Relaxed structures from a DFT study of AsH3 adsorbed on TiN(111), with a full layer of O in the places of the next N

They can include metastable forms and reference structures, such as a clean host or a free molecule. Learned potentials proposed many of the starting structures, and made any amorphous part.

A slab (AsH3N36O24Ti48), relaxed in r2SCAN+rVV10 with the first 48 atoms held:
112
Lattice="10.3475 0 0 -5.1737 8.9612 0 0 0 26" pbc="T T F"
O 1.725 0 5
O 6.898 0 5
O -0.862 1.494 5
O 4.311 1.494 5
O 1.725 2.987 5
O 6.898 2.987 5
O -0.862 4.481 5
O 4.311 4.481 5
O -3.449 5.974 5
O 1.725 5.974 5
O -0.862 7.468 5
O 4.311 7.468 5
Ti 3.449 0 5.95
Ti 8.623 0 5.95
Ti 0.862 1.494 5.95
Ti 6.036 1.494 5.95
Ti -1.725 2.987 5.95
Ti 3.449 2.987 5.95
Ti 0.862 4.481 5.95
Ti 6.036 4.481 5.95
Ti -1.725 5.974 5.95
Ti 3.449 5.974 5.95
Ti -4.311 7.468 5.95
Ti 0.862 7.468 5.95
N 0 0 7.17
N 5.174 0 7.17
N 2.587 1.494 7.17
N 7.761 1.494 7.17
N 0 2.987 7.17
N 5.174 2.987 7.17
N -2.587 4.481 7.17
N 2.587 4.481 7.17
N 0 5.974 7.17
N 5.174 5.974 7.17
N -2.587 7.468 7.17
N 2.587 7.468 7.17
Ti 1.725 0 8.389
Ti 6.898 0 8.389
Ti -0.862 1.494 8.389
Ti 4.311 1.494 8.389
Ti 1.725 2.987 8.389
Ti 6.898 2.987 8.389
Ti -0.862 4.481 8.389
Ti 4.311 4.481 8.389
Ti -3.449 5.974 8.389
Ti 1.725 5.974 8.389
Ti -0.862 7.468 8.389
Ti 4.311 7.468 8.389
N 3.45 0.002 9.609
N 8.623 0.002 9.609
N 0.863 1.495 9.609
N 6.037 1.495 9.609
N -1.724 2.988 9.609
N 3.45 2.989 9.61
N 0.863 4.482 9.609
N 6.037 4.482 9.609
N -1.724 5.976 9.609
N 3.45 5.976 9.609
N -4.311 7.469 9.609
N 0.863 7.469 9.609
Ti 0.001 0.003 10.819
Ti 5.175 0.003 10.82
Ti 2.588 1.496 10.819
Ti 7.762 1.496 10.819
Ti 0.001 2.99 10.819
Ti 5.175 2.99 10.82
Ti -2.586 4.483 10.819
Ti 2.588 4.484 10.819
Ti 0.002 5.977 10.819
Ti 5.175 5.977 10.819
Ti -2.585 7.47 10.818
Ti 2.589 7.47 10.82
N 1.726 0.003 12.058
N 6.9 0.003 12.059
N -0.861 1.496 12.059
N 4.313 1.496 12.059
N 1.726 2.99 12.059
N 6.9 2.989 12.059
N -0.861 4.482 12.058
N 4.313 4.483 12.059
N -3.448 5.976 12.057
N 1.726 5.976 12.058
N -0.861 7.471 12.058
N 4.312 7.47 12.058
Ti 3.457 0.014 13.304
Ti 8.629 0.012 13.302
Ti 0.868 1.505 13.305
Ti 6.044 1.506 13.303
Ti -1.718 2.999 13.303
Ti 3.457 3 13.305
Ti 0.869 4.493 13.302
Ti 6.044 4.494 13.304
Ti -1.717 5.984 13.297
Ti 3.456 5.987 13.302
Ti -4.307 7.48 13.297
Ti 0.869 7.48 13.302
O 0.002 0.001 14.229
O 5.175 0 14.228
O 2.587 1.497 14.225
O 7.762 1.495 14.229
O 0.001 2.989 14.228
O 5.175 2.989 14.228
O -2.586 4.483 14.228
O 2.588 4.482 14.228
O 0.001 5.976 14.228
O 5.175 5.976 14.229
O -2.587 7.467 14.222
O 2.588 7.469 14.229
H -1.127 6.907 16.8
H -3.276 7.027 17.118
As -2.1 7.974 17.266
H -1.906 7.587 18.721

A slab (AsH3N36O24Ti48), relaxed in r2SCAN+rVV10 with the first 48 atoms held:
112
Lattice="10.3475 0 0 -5.1737 8.9612 0 0 0 26" pbc="T T F"
O 1.725 0 5
O 6.898 0 5
O -0.862 1.494 5
O 4.311 1.494 5
O 1.725 2.987 5
O 6.898 2.987 5
O -0.862 4.481 5
O 4.311 4.481 5
O -3.449 5.974 5
O 1.725 5.974 5
O -0.862 7.468 5
O 4.311 7.468 5
Ti 3.449 0 5.95
Ti 8.623 0 5.95
Ti 0.862 1.494 5.95
Ti 6.036 1.494 5.95
Ti -1.725 2.987 5.95
Ti 3.449 2.987 5.95
Ti 0.862 4.481 5.95
Ti 6.036 4.481 5.95
Ti -1.725 5.974 5.95
Ti 3.449 5.974 5.95
Ti -4.311 7.468 5.95
Ti 0.862 7.468 5.95
N 0 0 7.17
N 5.174 0 7.17
N 2.587 1.494 7.17
N 7.761 1.494 7.17
N 0 2.987 7.17
N 5.174 2.987 7.17
N -2.587 4.481 7.17
N 2.587 4.481 7.17
N 0 5.974 7.17
N 5.174 5.974 7.17
N -2.587 7.468 7.17
N 2.587 7.468 7.17
Ti 1.725 0 8.389
Ti 6.898 0 8.389
Ti -0.862 1.494 8.389
Ti 4.311 1.494 8.389
Ti 1.725 2.987 8.389
Ti 6.898 2.987 8.389
Ti -0.862 4.481 8.389
Ti 4.311 4.481 8.389
Ti -3.449 5.974 8.389
Ti 1.725 5.974 8.389
Ti -0.862 7.468 8.389
Ti 4.311 7.468 8.389
N 3.45 0.002 9.609
N 8.624 0.002 9.609
N 0.863 1.495 9.609
N 6.037 1.495 9.61
N -1.724 2.989 9.609
N 3.45 2.989 9.609
N 0.863 4.482 9.609
N 6.037 4.482 9.609
N -1.724 5.976 9.609
N 3.45 5.976 9.61
N -4.311 7.469 9.609
N 0.863 7.469 9.609
Ti 0.001 0.002 10.819
Ti 5.175 0.002 10.819
Ti 2.588 1.497 10.82
Ti 7.762 1.496 10.82
Ti 0.001 2.99 10.819
Ti 5.175 2.99 10.819
Ti -2.586 4.482 10.819
Ti 2.589 4.483 10.819
Ti 0.002 5.977 10.819
Ti 5.176 5.977 10.82
Ti -2.586 7.471 10.82
Ti 2.588 7.47 10.819
N 1.726 0.002 12.059
N 6.9 0.003 12.059
N -0.861 1.496 12.059
N 4.313 1.496 12.059
N 1.727 2.989 12.058
N 6.9 2.99 12.059
N -0.861 4.482 12.057
N 4.313 4.483 12.059
N -3.449 5.977 12.059
N 1.727 5.977 12.057
N -0.861 7.471 12.057
N 4.313 7.47 12.059
Ti 3.457 0.011 13.303
Ti 8.631 0.013 13.304
Ti 0.87 1.505 13.301
Ti 6.044 1.506 13.302
Ti -1.717 3.001 13.306
Ti 3.456 2.999 13.305
Ti 0.87 4.492 13.297
Ti 6.044 4.493 13.304
Ti -1.719 5.986 13.295
Ti 3.455 5.987 13.305
Ti -4.304 7.479 13.304
Ti 0.87 7.481 13.301
O 0.001 0.001 14.228
O 5.174 0.001 14.228
O 2.588 1.495 14.228
O 7.762 1.496 14.228
O 0.001 2.989 14.229
O 5.174 2.989 14.228
O -2.586 4.482 14.228
O 2.587 4.482 14.228
O 0.002 5.976 14.221
O 5.174 5.976 14.228
O -2.586 7.47 14.228
O 2.587 7.469 14.227
H -0.481 4.46 16.746
H -1.539 6.359 16.756
As -0.237 5.837 17.334
H -0.915 5.451 18.637

A slab (AsH3N36O24Ti48), relaxed in rev-vdW-DF2 with the first 48 atoms held:
112
Lattice="10.362 0 0 -5.181 8.9737 0 0 0 26.0364" pbc="T T F"
O 1.727 0 5.007
O 6.908 0 5.007
O -0.863 1.496 5.007
O 4.317 1.496 5.007
O 1.727 2.991 5.007
O 6.908 2.991 5.007
O -0.863 4.487 5.007
O 4.317 4.487 5.007
O -3.454 5.982 5.007
O 1.727 5.982 5.007
O -0.863 7.479 5.007
O 4.317 7.479 5.007
Ti 3.454 0 5.958
Ti 8.635 0 5.958
Ti 0.863 1.496 5.958
Ti 6.045 1.496 5.958
Ti -1.727 2.991 5.958
Ti 3.454 2.991 5.958
Ti 0.863 4.487 5.958
Ti 6.045 4.487 5.958
Ti -1.727 5.982 5.958
Ti 3.454 5.982 5.958
Ti -4.317 7.479 5.958
Ti 0.863 7.479 5.958
N 0 0 7.18
N 5.181 0 7.18
N 2.591 1.496 7.18
N 7.772 1.496 7.18
N 0 2.991 7.18
N 5.181 2.991 7.18
N -2.591 4.487 7.18
N 2.591 4.487 7.18
N 0 5.982 7.18
N 5.181 5.982 7.18
N -2.591 7.479 7.18
N 2.591 7.479 7.18
Ti 1.727 0 8.401
Ti 6.908 0 8.401
Ti -0.863 1.496 8.401
Ti 4.317 1.496 8.401
Ti 1.727 2.991 8.401
Ti 6.908 2.991 8.401
Ti -0.863 4.487 8.401
Ti 4.317 4.487 8.401
Ti -3.454 5.982 8.401
Ti 1.727 5.982 8.401
Ti -0.863 7.479 8.401
Ti 4.317 7.479 8.401
N 3.455 0.002 9.622
N 8.636 0.002 9.622
N 0.864 1.497 9.622
N 6.045 1.497 9.622
N -1.726 2.993 9.622
N 3.455 2.993 9.622
N 0.865 4.488 9.622
N 6.045 4.488 9.622
N -1.726 5.984 9.622
N 3.455 5.984 9.622
N -4.317 7.48 9.622
N 0.865 7.48 9.622
Ti 0.001 0.003 10.834
Ti 5.183 0.003 10.835
Ti 2.592 1.498 10.834
Ti 7.773 1.498 10.835
Ti 0.001 2.994 10.835
Ti 5.183 2.994 10.835
Ti -2.589 4.489 10.834
Ti 2.592 4.49 10.834
Ti 0.002 5.985 10.834
Ti 5.183 5.985 10.834
Ti -2.589 7.481 10.833
Ti 2.592 7.481 10.835
N 1.728 0.003 12.072
N 6.909 0.003 12.073
N -0.862 1.498 12.074
N 4.319 1.498 12.073
N 1.728 2.994 12.073
N 6.909 2.993 12.073
N -0.862 4.489 12.072
N 4.319 4.489 12.073
N -3.453 5.984 12.071
N 1.728 5.985 12.073
N -0.862 7.481 12.072
N 4.318 7.48 12.072
Ti 3.461 0.012 13.316
Ti 8.641 0.011 13.319
Ti 0.87 1.506 13.322
Ti 6.051 1.506 13.32
Ti -1.721 3.002 13.32
Ti 3.46 3.002 13.321
Ti 0.87 4.498 13.32
Ti 6.051 4.498 13.321
Ti -1.72 5.992 13.313
Ti 3.461 5.994 13.319
Ti -4.312 7.489 13.313
Ti 0.87 7.489 13.319
O -2.59 7.479 14.248
O 0.002 0 14.255
O 5.181 0 14.255
O 2.591 1.497 14.253
O 7.772 1.497 14.255
O 0.001 2.992 14.255
O 5.182 2.993 14.255
O -2.59 4.489 14.255
O 2.591 4.488 14.255
O 0 5.984 14.254
O 5.183 5.984 14.255
O 2.591 7.479 14.255
H -1.239 6.694 16.93
H -3.421 6.813 17.131
As -2.243 7.764 17.376
H -2.132 7.317 18.84

A slab (AsH3N36O24Ti48), relaxed in vdW-DF2 with the first 48 atoms held:
112
Lattice="10.6041 0 0 -5.3021 9.1834 0 0 0 26.6448" pbc="T T F"
O 1.768 0 5.124
O 7.069 0 5.124
O -0.883 1.531 5.124
O 4.418 1.531 5.124
O 1.768 3.061 5.124
O 7.069 3.061 5.124
O -0.883 4.592 5.124
O 4.418 4.592 5.124
O -3.535 6.122 5.124
O 1.768 6.122 5.124
O -0.883 7.653 5.124
O 4.418 7.653 5.124
Ti 3.534 0 6.098
Ti 8.837 0 6.098
Ti 0.883 1.531 6.098
Ti 6.186 1.531 6.098
Ti -1.768 3.061 6.098
Ti 3.534 3.061 6.098
Ti 0.883 4.592 6.098
Ti 6.186 4.592 6.098
Ti -1.768 6.122 6.098
Ti 3.534 6.122 6.098
Ti -4.418 7.653 6.098
Ti 0.883 7.653 6.098
N 0 0 7.348
N 5.302 0 7.348
N 2.651 1.531 7.348
N 7.953 1.531 7.348
N 0 3.061 7.348
N 5.302 3.061 7.348
N -2.651 4.592 7.348
N 2.651 4.592 7.348
N 0 6.122 7.348
N 5.302 6.122 7.348
N -2.651 7.653 7.348
N 2.651 7.653 7.348
Ti 1.768 0 8.597
Ti 7.069 0 8.597
Ti -0.883 1.531 8.597
Ti 4.418 1.531 8.597
Ti 1.768 3.061 8.597
Ti 7.069 3.061 8.597
Ti -0.883 4.592 8.597
Ti 4.418 4.592 8.597
Ti -3.535 6.122 8.597
Ti 1.768 6.122 8.597
Ti -0.883 7.653 8.597
Ti 4.418 7.653 8.597
N 3.536 0.002 9.832
N 8.837 0.001 9.832
N 0.884 4.593 9.832
N 6.186 4.593 9.832
N 0.884 1.532 9.852
N 6.186 1.532 9.853
N -1.766 3.062 9.852
N 3.536 3.062 9.853
N -1.767 6.124 9.852
N 3.535 6.124 9.852
N -4.418 7.654 9.852
N 0.885 7.654 9.852
Ti 5.273 0.002 11.09
Ti 10.575 0.003 11.088
Ti 2.667 1.506 11.088
Ti 7.97 1.507 11.088
Ti 0.017 3.091 11.093
Ti 5.319 3.09 11.092
Ti 2.622 4.594 11.088
Ti 7.924 4.594 11.087
Ti 0.017 6.098 11.088
Ti 5.318 6.098 11.088
Ti -2.634 7.683 11.091
Ti 2.668 7.682 11.093
N 1.781 0.003 12.349
N -0.869 4.594 12.35
N -0.888 7.666 12.349
N 4.413 7.666 12.35
N 7.083 0.003 12.351
N 4.413 1.522 12.354
N 9.715 1.521 12.353
N 1.762 3.075 12.351
N 7.064 3.074 12.35
N 4.432 4.594 12.351
N 1.762 6.113 12.353
N 7.063 6.112 12.351
Ti 0.887 1.541 13.57
Ti 6.19 1.54 13.57
Ti -1.762 3.07 13.569
Ti 3.541 3.07 13.57
Ti -1.762 6.133 13.562
Ti 3.538 6.133 13.569
Ti -4.413 7.663 13.563
Ti 0.89 7.661 13.571
Ti 3.541 0.013 13.786
Ti 8.843 0.011 13.788
Ti 0.889 4.603 13.79
Ti 6.192 4.603 13.793
O 5.288 0.001 14.569
O 10.592 0 14.569
O 2.658 1.52 14.569
O 7.961 1.52 14.569
O 0.009 3.078 14.568
O 5.312 3.079 14.568
O 2.638 4.593 14.57
O 7.94 4.594 14.568
O 0.007 6.112 14.57
O 5.31 6.112 14.569
O -2.642 7.669 14.563
O 2.661 7.67 14.568
H -2.15 5.991 17.229
H 6.488 6.996 17.271
As -2.701 7.315 17.791
H -3.004 6.667 19.155
